Relaxed surfaces of In2TiWO6B4N4 (P312)

Miller indices refer to the conventional cell with roughly a = 5.0 Å, c = 12.9 Å. A slab's termination, or an adsorbate's site, needn't be the most stable one. Unless it was free, the lattice is the bulk crystal's, which may come from another functional.

A (0001) slab (4 B, 2 In, 4 N, 6 O, 1 Ti and 1 W atoms), relaxed in r2SCAN with the first 6 atoms held:
18
Lattice="5.0378 0 0 -2.5189 4.3629 0 0 0 23.7512" pbc="T T F"
In 0 0 11.24
O 3.174 0.019 12.726
O 0.949 1.604 12.726
O 3.434 2.739 12.726
W 2.519 1.454 13.811
Ti 0 2.909 13.811
B 1.259 0.727 7.373
B 3.778 0.727 7.373
N 0 1.454 7.372
N 2.519 1.454 7.372
B 0 2.909 7.372
B 2.519 2.909 7.373
N -1.259 3.636 7.372
N 1.259 3.636 7.372
O 1.863 0.019 14.894
O 4.089 1.604 14.894
O 1.604 2.74 14.894
In 0 0 16.383

A (10-14) slab (16 B, 8 In, 16 N, 24 O, 4 Ti and 4 W atoms), relaxed in r2SCAN with the first 28 atoms held:
72
Lattice="5.0378 0 0 0 21.6906 0 0 0 24.9322" pbc="T T F"
O 0.949 1.276 10.635
Ti 0 2.969 10.733
O 4.383 4.799 10.731
B 0 13.815 10.733
B 2.519 13.815 10.733
O 3.174 0.001 11.576
W 2.519 1.799 11.597
N 0 12.645 11.597
N 2.519 12.644 11.597
O 1.604 3.477 11.706
In 2.519 5.666 11.938
B 1.259 12.059 12.029
B 3.779 12.059 12.029
O 4.089 2.564 12.38
O 0.915 20.369 12.552
N 1.26 10.889 12.892
N 3.778 10.889 12.892
In 2.519 17.283 12.983
O 3.468 19.456 13.226
O 1.864 1.289 13.321
B 0 10.305 13.324
B 2.519 10.304 13.324
Ti 2.519 21.15 13.324
N 0 9.134 14.188
N 2.519 9.134 14.187
O 0.655 18.181 14.167
W 0 19.979 14.188
O 4.123 21.657 14.297
O 1.005 5.822 7.512
In 2.489 2.792 7.736
O 3.455 4.949 8.023
O 1.852 8.427 8.188
Ti 2.402 6.818 8.466
W 4.988 5.347 8.92
O 0.657 3.558 8.989
O 4.157 7.096 9.178
In 0.103 9.233 9.254
N 2.51 16.615 9.918
N 5.031 16.558 9.903
B 5.029 18.016 9.919
B 2.5 18.14 9.949
O 3.43 2.17 9.979
O 1.516 6.219 9.957
B 1.262 15.871 10.017
B 3.762 15.873 10.02
N 1.211 18.777 9.996
N 3.797 18.764 10.022
N 1.261 14.451 10.383
N 3.773 14.453 10.385
In 4.961 20.471 10.614
In 0.007 2.234 14.487
B 1.27 8.561 14.61
B 3.767 8.561 14.61
O 1.573 20.717 14.965
O 3.634 16.526 15.149
N 1.282 7.406 15.488
N 3.756 7.406 15.489
B 2.519 6.764 15.936
B 0 6.902 15.869
O 4.41 19.438 15.936
O 1.022 15.856 16.072
Ti 0.166 17.7 16.061
In 0.136 13.751 16.451
N 0 5.761 16.71
W 2.763 16.339 16.686
N 2.519 5.512 16.821
O 1.731 18.052 16.935
B 1.13 5.044 17.156
B 3.908 5.044 17.156
In 2.586 20.354 17.161
O 3.158 14.731 17.33
O 4.09 17.308 17.562

A (2-1-13) slab (20 B, 10 In, 20 N, 30 O, 5 Ti and 5 W atoms), relaxed in r2SCAN with the first 29 atoms held:
90
Lattice="8.7258 0 0 4.3629 14.9341 0 0 0 25.3888" pbc="T T F"
O 4.382 9.843 10.645
O 7.102 9.712 10.869
O 10.33 9.695 10.898
In 4.363 7.619 11.501
N 1.454 3.006 11.715
B 2.909 3.006 11.715
N 5.817 3.006 11.715
B 7.272 3.006 11.715
In 8.726 13.328 11.93
O 5.967 11.251 12.532
O 11.465 11.234 12.561
B 0.727 2.369 12.801
N 3.636 2.369 12.801
B 5.09 2.369 12.802
N 7.999 2.369 12.802
O 8.745 8.569 12.818
Ti 7.272 9.836 12.802
W 10.18 9.836 12.802
O 8.745 11.103 12.785
O 2.739 8.437 13.042
O 5.967 8.42 13.071
In 8.726 6.344 13.674
N 1.454 1.731 13.888
B 2.909 1.731 13.888
N 5.817 1.731 13.888
B 7.272 1.731 13.888
In 4.363 12.053 14.102
O 7.102 9.96 14.734
O 10.33 9.977 14.705
N 5.785 5.684 7.416
N 10.148 5.711 7.433
B 2.666 5.495 7.734
B 7.028 5.487 7.73
O 8.762 11.782 7.714
O 11.321 13.693 7.743
In 3.3 0.83 8.038
O 6.202 13.961 7.988
N 3.649 4.964 8.532
B 5.108 5.004 8.474
N 8.012 4.973 8.539
B 9.47 5.019 8.484
Ti 7.25 12.672 8.586
W 10.171 12.662 8.562
O 11.165 11.079 8.728
O 6.185 11.083 8.751
O 8.755 13.964 8.896
In 8.763 8.98 9.263
In 4.351 14.551 9.339
N 1.452 4.318 9.58
B 2.901 4.294 9.609
N 5.815 4.3 9.569
B 7.263 4.288 9.607
O 10.387 12.681 10.429
O 4.382 12.357 10.468
O 7.099 12.594 10.47
N 3.641 3.637 10.646
N 8.003 3.641 10.649
B 5.093 3.65 10.642
B 9.453 3.657 10.648
W 5.823 11.088 10.574
Ti 11.627 11.109 10.566
B 0.716 1.105 14.938
B 5.075 1.096 14.93
N 3.628 1.084 14.967
N 7.992 1.093 14.972
Ti 2.895 8.549 15.041
W 5.826 8.564 15.035
O 4.382 9.796 14.995
O 7.096 7.059 15.126
O 4.385 7.297 15.129
O 10.385 6.986 15.172
N 5.826 0.434 16.013
N 1.463 0.453 16.027
B 2.921 0.399 16.071
B 7.285 0.405 16.078
In 4.358 5.098 16.249
In 8.734 10.744 16.292
O 8.759 5.689 16.675
B 4.841 14.882 16.839
B 9.205 14.857 16.821
O 6.205 8.571 16.853
O 11.168 8.566 16.883
Ti 7.26 6.969 17.015
W 10.176 6.986 17.046
N 7.962 14.648 17.13
N 12.323 14.69 17.157
In 7.684 3.876 17.54
O 6.208 5.686 17.605
O 2.596 5.941 17.85
O 8.77 7.831 17.924
